Relaxed structures from a DFT study of these cases:
- a 2-atom In cluster on α-cristobalite SiO2(101) with 4.9 F per nm²
- a single In adatom on α-cristobalite SiO2(101) with 4.9 F per nm²
- a 3-atom In cluster on α-cristobalite SiO2(101) with 4.9 F per nm²
- a 4-atom In cluster on α-cristobalite SiO2(101) with 4.9 F per nm²
- a 5-atom In cluster on α-cristobalite SiO2(101) with 4.9 F per nm²
- a 6-atom In cluster on α-cristobalite SiO2(101) with 4.9 F per nm²

They can include metastable forms and reference structures, such as a clean host or a free molecule. Learned potentials proposed many of the starting structures, and made any amorphous part.

A slab (F8H8In5O56Si32, net moment 1 μB), relaxed in rev-vdW-DF2 with the first 40 atoms held:
109
Lattice="12.8567 0 0 -2.0524 12.6918 0 0 0 26.7" pbc="T T F"
H 7.08 2.814 2
H 3.353 5.987 2
H -0.375 9.16 2
H 8.755 12.333 2
H 1.73 0.184 2.474
H 10.859 3.357 2.474
H 7.132 6.53 2.474
H 3.405 9.703 2.474
O 5.86 1.102 3.332
O 2.133 4.275 3.332
O 11.262 7.448 3.332
O 7.535 10.621 3.332
Si 6.589 2.542 3.355
Si 2.862 5.715 3.355
Si -0.866 8.888 3.355
Si 8.264 12.061 3.355
Si 2.254 0.294 3.843
O 9.267 0.518 3.774
Si 11.383 3.467 3.843
O 5.539 3.691 3.774
Si 7.656 6.64 3.843
O 1.812 6.864 3.774
Si 3.929 9.813 3.843
O 10.941 10.037 3.774
O 0 2.816 3.898
O 9.129 5.989 3.898
O 5.402 9.162 3.898
O 1.675 12.335 3.898
Si 5.232 0.017 4.345
O 2.383 1.84 4.29
Si 1.505 3.19 4.345
O 11.512 5.013 4.29
Si 10.634 6.363 4.345
O 7.785 8.186 4.29
Si 6.907 9.536 4.345
O 4.058 11.359 4.29
O 7.806 2.578 4.414
O 4.078 5.75 4.414
O 0.351 8.923 4.414
O 9.48 12.096 4.414
Si 9.105 1.715 4.865
O 10.416 2.674 4.892
Si 5.378 4.888 4.866
O 6.689 5.847 4.892
Si 1.65 8.061 4.866
O 2.961 9.021 4.892
Si 10.779 11.234 4.864
O -0.766 12.194 4.892
O 5.275 0.646 5.845
O 1.531 3.824 5.846
O 10.662 6.995 5.846
O 6.936 10.177 5.843
O 8.893 1.115 6.358
O 5.163 4.294 6.363
O 1.437 7.462 6.359
O 10.566 10.634 6.357
Si 4.691 0.369 7.331
O 0.212 2.103 7.332
Si 0.951 3.551 7.337
O 9.353 5.268 7.332
Si 10.088 6.719 7.34
O 5.622 8.439 7.301
Si 6.356 9.892 7.332
O 1.878 11.623 7.324
O 3.633 1.545 7.7
O -0.102 4.716 7.743
O 9.026 7.88 7.738
O 5.288 11.046 7.739
O 10.974 0.58 7.935
Si 9.501 1.26 7.863
O 7.249 3.762 7.936
Si 5.781 4.447 7.864
O 3.521 6.933 7.931
Si 2.049 7.615 7.863
O -0.212 10.099 7.938
Si -1.683 10.784 7.861
O 9.671 2.821 8.286
O 5.942 6.005 8.296
Si 5.032 7.344 8.344
O 2.22 9.178 8.276
Si 1.301 10.507 8.348
O -1.507 12.347 8.276
O 5.881 0.416 8.434
Si 12.485 0.986 8.352
O 2.162 3.597 8.422
Si 8.764 4.158 8.358
O 11.293 6.775 8.427
O 7.557 9.937 8.424
Si 3.472 2.727 8.8
Si -0.258 5.908 8.84
Si 8.865 9.073 8.834
Si 5.14 12.238 8.838
O 8.509 0.484 8.879
O 4.785 3.67 8.886
O 1.053 6.855 8.887
O 10.173 10.025 8.882
F 12.534 1.566 9.827
F 8.812 4.753 9.826
F 5.087 7.972 9.798
F 1.347 11.101 9.818
F 3.264 2.067 10.228
F -0.477 5.293 10.278
F 8.655 8.462 10.275
F 4.924 11.618 10.275
In 6.474 2.504 11.951
In 4.5 5.319 12.205
In 2.143 3.638 12.835
In 3.822 1.593 14.179
In 5.811 3.796 14.411

A slab (F8H8In6O56Si32), relaxed in r2SCAN+rVV10 with the first 40 atoms held:
110
Lattice="12.8567 0 0 -2.0524 12.6918 0 0 0 26.7" pbc="T T F"
H 7.08 2.814 2
H 3.353 5.987 2
H -0.375 9.16 2
H 8.755 12.333 2
H 1.73 0.184 2.474
H 10.859 3.357 2.474
H 7.132 6.53 2.474
H 3.405 9.703 2.474
O 5.86 1.102 3.332
O 2.133 4.275 3.332
O 11.262 7.448 3.332
O 7.535 10.621 3.332
Si 6.589 2.542 3.355
Si 2.862 5.715 3.355
Si -0.866 8.888 3.355
Si 8.264 12.061 3.355
Si 2.254 0.294 3.843
O 9.267 0.518 3.774
Si 11.383 3.467 3.843
O 5.539 3.691 3.774
Si 7.656 6.64 3.843
O 1.812 6.864 3.774
Si 3.929 9.813 3.843
O 10.941 10.037 3.774
O 0 2.816 3.898
O 9.129 5.989 3.898
O 5.402 9.162 3.898
O 1.675 12.335 3.898
Si 5.232 0.017 4.345
O 2.383 1.84 4.29
Si 1.505 3.19 4.345
O 11.512 5.013 4.29
Si 10.634 6.363 4.345
O 7.785 8.186 4.29
Si 6.907 9.536 4.345
O 4.058 11.359 4.29
O 7.806 2.578 4.414
O 4.078 5.75 4.414
O 0.351 8.923 4.414
O 9.48 12.096 4.414
Si 9.103 1.718 4.846
Si 5.376 4.891 4.846
Si 1.649 8.065 4.846
Si 10.779 11.238 4.848
O 10.407 2.674 4.867
O 6.68 5.846 4.867
O 2.954 9.019 4.866
O -0.775 12.194 4.866
O 5.271 0.665 5.825
O 1.534 3.813 5.836
O 10.663 6.988 5.835
O 6.931 10.164 5.834
O 8.9 1.126 6.332
O 5.17 4.3 6.332
O 1.446 7.478 6.335
O 10.584 10.648 6.336
O 1.899 11.618 7.234
Si 4.687 0.366 7.298
O 0.201 2.118 7.319
Si 0.96 3.545 7.319
O 9.344 5.286 7.318
Si 10.093 6.718 7.32
O 5.63 8.45 7.32
Si 6.368 9.888 7.32
O 3.636 1.516 7.717
O -0.076 4.716 7.711
O 9.051 7.883 7.717
O 5.32 11.046 7.724
Si 9.492 1.282 7.829
Si 5.767 4.449 7.828
Si 2.047 7.635 7.83
Si -1.679 10.808 7.834
O 10.958 0.616 7.921
O 7.237 3.789 7.907
O 3.515 6.972 7.911
O -0.205 10.158 7.924
O 9.641 2.837 8.242
O 2.195 9.193 8.238
O -1.541 12.364 8.245
Si 12.469 1.002 8.322
Si 8.746 4.171 8.314
O 5.91 6 8.252
Si 5.026 7.342 8.321
Si 1.315 10.536 8.281
O 5.881 0.388 8.385
O 2.168 3.57 8.39
O 11.298 6.752 8.393
O 7.576 9.935 8.387
O 8.49 0.516 8.83
Si 3.477 2.719 8.784
O 4.777 3.665 8.827
Si -0.243 5.912 8.785
O 1.058 6.851 8.828
Si 8.883 9.083 8.785
O 10.179 10.031 8.829
Si 5.148 12.25 8.786
F 1.446 11.212 9.702
F 12.523 1.575 9.785
F 8.795 4.742 9.779
F 5.081 7.919 9.783
F 3.275 2.118 10.219
F -0.449 5.273 10.208
F 8.659 8.47 10.213
F 4.946 11.654 10.225
In -1.051 9.646 12.057
In 1.344 8.156 12.222
In 0.358 12.036 12.635
In 2.856 10.5 12.79
In 10.265 7.498 13.072
In -0.118 5.957 13.261

A slab (F8H8In6O56Si32), relaxed in r2SCAN+rVV10 with the first 40 atoms held:
110
Lattice="12.8567 0 0 -2.0524 12.6918 0 0 0 26.7" pbc="T T F"
H 7.08 2.814 2
H 3.353 5.987 2
H -0.375 9.16 2
H 8.755 12.333 2
H 1.73 0.184 2.474
H 10.859 3.357 2.474
H 7.132 6.53 2.474
H 3.405 9.703 2.474
O 5.86 1.102 3.332
O 2.133 4.275 3.332
O 11.262 7.448 3.332
O 7.535 10.621 3.332
Si 6.589 2.542 3.355
Si 2.862 5.715 3.355
Si -0.866 8.888 3.355
Si 8.264 12.061 3.355
Si 2.254 0.294 3.843
O 9.267 0.518 3.774
Si 11.383 3.467 3.843
O 5.539 3.691 3.774
Si 7.656 6.64 3.843
O 1.812 6.864 3.774
Si 3.929 9.813 3.843
O 10.941 10.037 3.774
O 0 2.816 3.898
O 9.129 5.989 3.898
O 5.402 9.162 3.898
O 1.675 12.335 3.898
Si 5.232 0.017 4.345
O 2.383 1.84 4.29
Si 1.505 3.19 4.345
O 11.512 5.013 4.29
Si 10.634 6.363 4.345
O 7.785 8.186 4.29
Si 6.907 9.536 4.345
O 4.058 11.359 4.29
O 7.806 2.578 4.414
O 4.078 5.75 4.414
O 0.351 8.923 4.414
O 9.48 12.096 4.414
Si 9.104 1.718 4.845
Si 5.376 4.892 4.846
Si 1.649 8.064 4.847
Si 10.778 11.237 4.846
O 10.408 2.675 4.867
O 6.681 5.847 4.867
O 2.953 9.019 4.867
O -0.774 12.193 4.867
O 5.262 0.646 5.834
O 1.538 3.821 5.833
O 10.671 7.005 5.829
O 6.933 10.166 5.834
O 8.903 1.122 6.329
O 5.173 4.3 6.333
O 1.449 7.467 6.332
O 10.577 10.642 6.332
Si 4.717 0.37 7.328
O 0.257 2.102 7.322
Si 0.99 3.541 7.325
O 9.377 5.272 7.277
Si 10.111 6.713 7.313
O 5.646 8.45 7.324
Si 6.381 9.889 7.325
O 1.923 11.626 7.328
O 3.671 1.527 7.741
O -0.062 4.692 7.739
O 9.061 7.861 7.737
O 5.33 11.038 7.742
Si 9.522 1.268 7.817
Si 5.789 4.452 7.821
Si 2.061 7.619 7.823
Si -1.663 10.79 7.82
O 10.996 0.616 7.879
O 7.261 3.792 7.883
O 3.53 6.955 7.893
O -0.192 10.129 7.882
O 9.665 2.827 8.225
O 5.937 6.003 8.246
O 2.208 9.172 8.239
O -1.515 12.342 8.242
Si 12.502 0.986 8.309
Si 8.775 4.163 8.278
Si 5.038 7.335 8.314
Si 1.313 10.506 8.311
O 5.935 0.416 8.384
O 2.205 3.588 8.386
O 11.319 6.745 8.383
O 7.604 9.93 8.378
O 8.551 0.478 8.824
Si 3.507 2.735 8.8
O 4.809 3.679 8.837
Si -0.228 5.903 8.794
O 1.073 6.846 8.835
Si 8.904 9.076 8.793
O 10.212 10.01 8.831
Si 5.181 12.25 8.803
F 8.839 4.772 9.732
F 12.532 1.554 9.776
F 5.071 7.899 9.783
F 1.341 11.066 9.78
F 3.297 2.152 10.24
F -0.444 5.317 10.234
F 8.691 8.493 10.232
F 4.967 11.659 10.238
In 6.73 2.629 11.845
In 9.553 2.324 12.227
In 6.984 5.819 12.494
In 9.821 5.503 12.918
In 6.46 3.765 14.495
In 9.297 3.432 14.9

A slab (F8H8In6O56Si32), relaxed in r2SCAN+rVV10 with the first 40 atoms held:
110
Lattice="12.8567 0 0 -2.0524 12.6918 0 0 0 26.7" pbc="T T F"
H 7.08 2.814 2
H 3.353 5.987 2
H -0.375 9.16 2
H 8.755 12.333 2
H 1.73 0.184 2.474
H 10.859 3.357 2.474
H 7.132 6.53 2.474
H 3.405 9.703 2.474
O 5.86 1.102 3.332
O 2.133 4.275 3.332
O 11.262 7.448 3.332
O 7.535 10.621 3.332
Si 6.589 2.542 3.355
Si 2.862 5.715 3.355
Si -0.866 8.888 3.355
Si 8.264 12.061 3.355
Si 2.254 0.294 3.843
O 9.267 0.518 3.774
Si 11.383 3.467 3.843
O 5.539 3.691 3.774
Si 7.656 6.64 3.843
O 1.812 6.864 3.774
Si 3.929 9.813 3.843
O 10.941 10.037 3.774
O 0 2.816 3.898
O 9.129 5.989 3.898
O 5.402 9.162 3.898
O 1.675 12.335 3.898
Si 5.232 0.017 4.345
O 2.383 1.84 4.29
Si 1.505 3.19 4.345
O 11.512 5.013 4.29
Si 10.634 6.363 4.345
O 7.785 8.186 4.29
Si 6.907 9.536 4.345
O 4.058 11.359 4.29
O 7.806 2.578 4.414
O 4.078 5.75 4.414
O 0.351 8.923 4.414
O 9.48 12.096 4.414
Si 9.103 1.718 4.846
Si 5.376 4.891 4.847
Si 1.649 8.065 4.847
Si 10.778 11.237 4.847
O 10.407 2.674 4.867
O 6.68 5.846 4.867
O 2.953 9.02 4.867
O -0.774 12.192 4.867
O 5.26 0.651 5.832
O 1.553 3.816 5.832
O 10.654 6.997 5.831
O 6.937 10.17 5.832
O 8.899 1.126 6.332
O 5.174 4.302 6.335
O 1.449 7.479 6.338
O 10.576 10.648 6.335
Si 4.696 0.388 7.32
O 0.218 2.123 7.314
Si 0.975 3.55 7.312
O 9.342 5.302 7.325
Si 10.091 6.734 7.319
O 5.629 8.472 7.317
Si 6.375 9.906 7.321
O 1.899 11.643 7.316
O 3.655 1.554 7.721
O -0.068 4.728 7.674
O 9.056 7.899 7.729
O 5.332 11.07 7.721
Si 9.503 1.29 7.824
Si 5.773 4.462 7.83
Si 2.052 7.64 7.831
Si -1.679 10.811 7.829
O 10.971 0.625 7.904
O 7.242 3.797 7.914
O 3.522 6.983 7.917
O -0.209 10.149 7.907
O 9.653 2.847 8.227
O 5.924 6.019 8.235
O -1.531 12.367 8.236
Si 12.481 1.006 8.311
Si 8.752 4.176 8.316
Si 5.036 7.356 8.317
O 2.187 9.193 8.251
Si 1.299 10.533 8.317
O 5.907 0.424 8.386
O 2.168 3.588 8.396
O 11.312 6.77 8.375
O 7.584 9.948 8.388
O 8.512 0.527 8.837
Si 3.483 2.747 8.801
O 4.779 3.698 8.839
Si -0.242 5.912 8.753
O 1.06 6.853 8.834
Si 8.889 9.099 8.8
O 10.188 10.046 8.841
Si 5.162 12.268 8.792
F 12.527 1.58 9.776
F 8.813 4.736 9.784
F 5.103 7.933 9.778
F 1.351 11.121 9.775
F 3.284 2.127 10.225
F -0.465 5.257 10.168
F 8.675 8.499 10.231
F 4.956 11.668 10.224
In 2.871 6.261 11.928
In 0.503 8.545 12.004
In 1.006 4.261 12.822
In 11.457 6.576 12.876
In 2.236 7.908 14.221
In 0.345 5.924 15.119

A slab (F8H8In6O56Si32), relaxed in r2SCAN+rVV10 with the first 40 atoms held:
110
Lattice="12.8567 0 0 -2.0524 12.6918 0 0 0 26.7" pbc="T T F"
H 7.08 2.814 2
H 3.353 5.987 2
H -0.375 9.16 2
H 8.755 12.333 2
H 1.73 0.184 2.474
H 10.859 3.357 2.474
H 7.132 6.53 2.474
H 3.405 9.703 2.474
O 5.86 1.102 3.332
O 2.133 4.275 3.332
O 11.262 7.448 3.332
O 7.535 10.621 3.332
Si 6.589 2.542 3.355
Si 2.862 5.715 3.355
Si -0.866 8.888 3.355
Si 8.264 12.061 3.355
Si 2.254 0.294 3.843
O 9.267 0.518 3.774
Si 11.383 3.467 3.843
O 5.539 3.691 3.774
Si 7.656 6.64 3.843
O 1.812 6.864 3.774
Si 3.929 9.813 3.843
O 10.941 10.037 3.774
O 0 2.816 3.898
O 9.129 5.989 3.898
O 5.402 9.162 3.898
O 1.675 12.335 3.898
Si 5.232 0.017 4.345
O 2.383 1.84 4.29
Si 1.505 3.19 4.345
O 11.512 5.013 4.29
Si 10.634 6.363 4.345
O 7.785 8.186 4.29
Si 6.907 9.536 4.345
O 4.058 11.359 4.29
O 7.806 2.578 4.414
O 4.078 5.75 4.414
O 0.351 8.923 4.414
O 9.48 12.096 4.414
Si 9.103 1.719 4.846
Si 5.377 4.892 4.846
Si 1.649 8.064 4.846
Si 10.778 11.237 4.847
O 10.408 2.674 4.868
O 6.681 5.848 4.867
O 2.953 9.02 4.867
O -0.774 12.193 4.868
O 5.26 0.647 5.834
O 1.537 3.816 5.835
O 10.675 7.004 5.829
O 6.936 10.165 5.835
O 8.898 1.128 6.333
O 5.175 4.298 6.33
O 1.448 7.468 6.331
O 10.574 10.643 6.333
Si 4.705 0.374 7.324
O 0.234 2.107 7.322
Si 0.978 3.542 7.324
O 9.37 5.273 7.27
Si 10.109 6.712 7.311
O 5.63 8.459 7.321
Si 6.378 9.892 7.324
O 1.912 11.629 7.322
O 3.657 1.529 7.736
O -0.068 4.702 7.724
O 9.058 7.862 7.729
O 5.339 11.053 7.735
Si 9.51 1.279 7.823
Si 5.781 4.453 7.822
Si 2.055 7.623 7.823
Si -1.672 10.792 7.823
O 10.979 0.617 7.892
O 7.255 3.794 7.887
O 3.523 6.958 7.9
O -0.2 10.133 7.89
O 9.656 2.835 8.241
O 5.934 6.009 8.232
O 2.204 9.178 8.236
O -1.53 12.346 8.244
Si 12.487 0.99 8.312
Si 8.766 4.173 8.279
Si 5.033 7.338 8.311
Si 1.308 10.511 8.31
O 5.921 0.415 8.384
O 2.183 3.581 8.394
O 11.309 6.741 8.39
O 7.594 9.922 8.386
O 8.53 0.506 8.838
Si 3.494 2.735 8.8
O 4.788 3.686 8.824
Si -0.231 5.903 8.793
O 1.063 6.856 8.833
Si 8.899 9.07 8.79
O 10.202 10.012 8.833
Si 5.172 12.258 8.8
F 8.837 4.791 9.729
F 12.519 1.558 9.78
F 5.077 7.902 9.779
F 1.343 11.074 9.778
F 3.29 2.146 10.237
F -0.429 5.305 10.228
F 8.691 8.474 10.226
F 4.962 11.664 10.235
In 7.151 2.417 11.903
In 6.305 5.139 12.202
In 10.218 3.288 12.609
In 9.354 6.026 12.903
In 8.255 2.438 14.586
In 7.39 5.172 14.89

A slab (F8H8In6O56Si32), relaxed in r2SCAN+rVV10 with the first 40 atoms held:
110
Lattice="12.8567 0 0 -2.0524 12.6918 0 0 0 26.7" pbc="T T F"
H 7.08 2.814 2
H 3.353 5.987 2
H -0.375 9.16 2
H 8.755 12.333 2
H 1.73 0.184 2.474
H 10.859 3.357 2.474
H 7.132 6.53 2.474
H 3.405 9.703 2.474
O 5.86 1.102 3.332
O 2.133 4.275 3.332
O 11.262 7.448 3.332
O 7.535 10.621 3.332
Si 6.589 2.542 3.355
Si 2.862 5.715 3.355
Si -0.866 8.888 3.355
Si 8.264 12.061 3.355
Si 2.254 0.294 3.843
O 9.267 0.518 3.774
Si 11.383 3.467 3.843
O 5.539 3.691 3.774
Si 7.656 6.64 3.843
O 1.812 6.864 3.774
Si 3.929 9.813 3.843
O 10.941 10.037 3.774
O 0 2.816 3.898
O 9.129 5.989 3.898
O 5.402 9.162 3.898
O 1.675 12.335 3.898
Si 5.232 0.017 4.345
O 2.383 1.84 4.29
Si 1.505 3.19 4.345
O 11.512 5.013 4.29
Si 10.634 6.363 4.345
O 7.785 8.186 4.29
Si 6.907 9.536 4.345
O 4.058 11.359 4.29
O 7.806 2.578 4.414
O 4.078 5.75 4.414
O 0.351 8.923 4.414
O 9.48 12.096 4.414
Si 9.104 1.718 4.845
Si 5.377 4.892 4.846
Si 1.649 8.065 4.846
Si 10.778 11.238 4.845
O 10.408 2.673 4.865
O 6.68 5.847 4.865
O 2.953 9.019 4.865
O -0.774 12.192 4.865
O 5.258 0.646 5.834
O 1.532 3.818 5.834
O 10.668 7.001 5.83
O 6.933 10.162 5.835
O 8.908 1.123 6.33
O 5.18 4.3 6.332
O 1.448 7.47 6.331
O 10.574 10.643 6.33
Si 4.699 0.374 7.322
O 0.227 2.112 7.318
Si 0.972 3.546 7.322
O 9.355 5.288 7.28
Si 10.101 6.722 7.312
O 5.626 8.462 7.324
Si 6.373 9.894 7.324
O 1.902 11.632 7.317
O 3.651 1.532 7.726
O -0.071 4.708 7.727
O 9.057 7.88 7.724
O 5.332 11.057 7.727
Si 9.51 1.281 7.824
Si 5.781 4.457 7.826
Si 2.051 7.627 7.824
Si -1.675 10.799 7.821
O 10.979 0.619 7.903
O 7.252 3.797 7.904
O 3.52 6.964 7.902
O -0.206 10.136 7.891
O 9.659 2.841 8.22
O 5.925 6.012 8.233
O 2.197 9.181 8.234
O -1.528 12.353 8.233
Si 12.489 0.996 8.316
Si 8.767 4.174 8.284
Si 5.028 7.344 8.319
Si 1.302 10.514 8.309
O 5.91 0.413 8.387
O 2.183 3.583 8.386
O 11.305 6.749 8.385
O 7.588 9.931 8.386
O 8.517 0.511 8.827
Si 3.489 2.733 8.793
O 4.787 3.68 8.824
Si -0.239 5.91 8.792
O 1.056 6.86 8.831
Si 8.894 9.082 8.792
O 10.195 10.026 8.831
Si 5.164 12.258 8.796
F 8.845 4.779 9.738
F 12.543 1.562 9.779
F 5.069 7.914 9.782
F 1.338 11.08 9.775
F 3.284 2.142 10.229
F -0.443 5.32 10.231
F 8.693 8.485 10.228
F 4.964 11.658 10.228
In 8.451 1.775 12.242
In 5.975 3.826 12.211
In 10.267 3.938 12.716
In 7.761 6.016 12.69
In 6.913 2.473 14.606
In 8.738 4.673 15.094

A slab (F8H8In6O56Si32), relaxed in r2SCAN+rVV10 with the first 40 atoms held:
110
Lattice="12.8567 0 0 -2.0524 12.6918 0 0 0 26.7" pbc="T T F"
H 7.08 2.814 2
H 3.353 5.987 2
H -0.375 9.16 2
H 8.755 12.333 2
H 1.73 0.184 2.474
H 10.859 3.357 2.474
H 7.132 6.53 2.474
H 3.405 9.703 2.474
O 5.86 1.102 3.332
O 2.133 4.275 3.332
O 11.262 7.448 3.332
O 7.535 10.621 3.332
Si 6.589 2.542 3.355
Si 2.862 5.715 3.355
Si -0.866 8.888 3.355
Si 8.264 12.061 3.355
Si 2.254 0.294 3.843
O 9.267 0.518 3.774
Si 11.383 3.467 3.843
O 5.539 3.691 3.774
Si 7.656 6.64 3.843
O 1.812 6.864 3.774
Si 3.929 9.813 3.843
O 10.941 10.037 3.774
O 0 2.816 3.898
O 9.129 5.989 3.898
O 5.402 9.162 3.898
O 1.675 12.335 3.898
Si 5.232 0.017 4.345
O 2.383 1.84 4.29
Si 1.505 3.19 4.345
O 11.512 5.013 4.29
Si 10.634 6.363 4.345
O 7.785 8.186 4.29
Si 6.907 9.536 4.345
O 4.058 11.359 4.29
O 7.806 2.578 4.414
O 4.078 5.75 4.414
O 0.351 8.923 4.414
O 9.48 12.096 4.414
Si 9.104 1.719 4.845
Si 5.376 4.892 4.846
Si 1.65 8.065 4.846
Si 10.779 11.238 4.848
O 10.408 2.673 4.866
O 6.68 5.846 4.866
O 2.954 9.019 4.865
O -0.775 12.194 4.865
O 5.268 0.664 5.826
O 1.532 3.811 5.836
O 10.66 6.987 5.835
O 6.931 10.162 5.834
O 8.898 1.125 6.331
O 5.169 4.3 6.331
O 1.447 7.477 6.334
O 10.585 10.648 6.336
O 1.893 11.615 7.231
Si 4.683 0.362 7.298
O 0.197 2.116 7.314
Si 0.956 3.543 7.318
O 9.338 5.285 7.313
Si 10.089 6.716 7.319
O 5.627 8.447 7.315
Si 6.365 9.885 7.319
O 3.632 1.513 7.716
O -0.081 4.713 7.709
O 9.047 7.881 7.716
O 5.317 11.043 7.722
Si 9.486 1.281 7.829
Si 5.761 4.447 7.828
Si 2.042 7.631 7.831
Si -1.684 10.807 7.837
O 10.954 0.618 7.921
O 7.233 3.789 7.909
O 3.511 6.971 7.912
O -0.209 10.158 7.927
O 9.633 2.835 8.244
O 2.189 9.189 8.239
O -1.548 12.363 8.246
Si 12.465 1.002 8.319
Si 8.742 4.171 8.313
O 5.903 5.998 8.253
Si 5.022 7.342 8.32
Si 1.312 10.534 8.28
O 5.876 0.383 8.385
O 2.162 3.563 8.391
O 11.292 6.746 8.394
O 7.572 9.928 8.387
O 8.483 0.513 8.827
Si 3.472 2.714 8.786
O 4.77 3.661 8.824
Si -0.249 5.906 8.786
O 1.051 6.847 8.826
Si 8.88 9.078 8.787
O 10.173 10.029 8.828
Si 5.142 12.245 8.786
F 1.444 11.21 9.702
F 12.52 1.581 9.781
F 8.792 4.745 9.777
F 5.081 7.922 9.78
F 3.273 2.112 10.22
F -0.451 5.264 10.207
F 8.658 8.466 10.215
F 4.945 11.649 10.224
In -1.017 9.614 12.065
In 1.385 8.128 12.232
In 0.38 12.009 12.654
In 2.881 10.478 12.812
In 10.311 7.46 13.079
In -0.07 5.922 13.272

A slab (F8H8In6O56Si32), relaxed in r2SCAN+rVV10 with the first 40 atoms held:
110
Lattice="12.8567 0 0 -2.0524 12.6918 0 0 0 26.7" pbc="T T F"
H 7.08 2.814 2
H 3.353 5.987 2
H -0.375 9.16 2
H 8.755 12.333 2
H 1.73 0.184 2.474
H 10.859 3.357 2.474
H 7.132 6.53 2.474
H 3.405 9.703 2.474
O 5.86 1.102 3.332
O 2.133 4.275 3.332
O 11.262 7.448 3.332
O 7.535 10.621 3.332
Si 6.589 2.542 3.355
Si 2.862 5.715 3.355
Si -0.866 8.888 3.355
Si 8.264 12.061 3.355
Si 2.254 0.294 3.843
O 9.267 0.518 3.774
Si 11.383 3.467 3.843
O 5.539 3.691 3.774
Si 7.656 6.64 3.843
O 1.812 6.864 3.774
Si 3.929 9.813 3.843
O 10.941 10.037 3.774
O 0 2.816 3.898
O 9.129 5.989 3.898
O 5.402 9.162 3.898
O 1.675 12.335 3.898
Si 5.232 0.017 4.345
O 2.383 1.84 4.29
Si 1.505 3.19 4.345
O 11.512 5.013 4.29
Si 10.634 6.363 4.345
O 7.785 8.186 4.29
Si 6.907 9.536 4.345
O 4.058 11.359 4.29
O 7.806 2.578 4.414
O 4.078 5.75 4.414
O 0.351 8.923 4.414
O 9.48 12.096 4.414
Si 9.103 1.719 4.845
Si 5.376 4.892 4.847
Si 1.65 8.065 4.847
Si 10.778 11.237 4.846
O 10.408 2.673 4.867
O 6.681 5.845 4.866
O 2.953 9.021 4.865
O -0.775 12.192 4.866
O 5.261 0.64 5.835
O 1.532 3.814 5.836
O 10.657 6.989 5.835
O 6.947 10.183 5.826
O 8.898 1.126 6.331
O 5.171 4.304 6.334
O 1.458 7.473 6.335
O 10.574 10.643 6.332
O 5.634 8.437 7.231
Si 4.688 0.368 7.318
O 0.219 2.107 7.316
Si 0.968 3.54 7.322
O 9.359 5.272 7.319
Si 10.095 6.71 7.321
Si 6.366 9.878 7.299
O 1.878 11.632 7.311
O 3.653 1.537 7.716
O -0.08 4.699 7.723
O 9.047 7.866 7.728
O 5.312 11.025 7.719
Si 9.495 1.271 7.827
Si 5.771 4.453 7.83
Si 2.052 7.633 7.833
Si -1.69 10.795 7.829
O 10.966 0.615 7.905
O 7.241 3.792 7.902
O 3.527 6.985 7.918
O -0.222 10.132 7.915
O 5.921 6.009 8.243
O 2.188 9.189 8.242
O -1.543 12.348 8.246
Si 12.477 0.994 8.313
O 9.634 2.822 8.255
Si 8.75 4.164 8.317
Si 5.048 7.357 8.278
Si 1.289 10.518 8.317
O 5.897 0.388 8.388
O 2.174 3.573 8.393
O 11.305 6.753 8.386
O 7.56 9.903 8.385
O 8.506 0.483 8.824
Si 3.485 2.729 8.795
O 4.787 3.669 8.832
Si -0.242 5.904 8.785
O 1.052 6.851 8.822
Si 8.876 9.069 8.792
O 10.167 10.025 8.829
Si 5.153 12.23 8.783
F 5.182 8.028 9.701
F 12.522 1.567 9.777
F 8.795 4.741 9.779
F 1.341 11.102 9.776
F 3.28 2.097 10.216
F -0.47 5.297 10.218
F 8.674 8.476 10.229
F 4.954 11.632 10.221
In 3.62 5.488 11.986
In 2.012 7.805 12.205
In 5.9 7.022 12.65
In 4.257 9.444 12.842
In 1.601 3.778 13.007
In -0.049 6.174 13.273
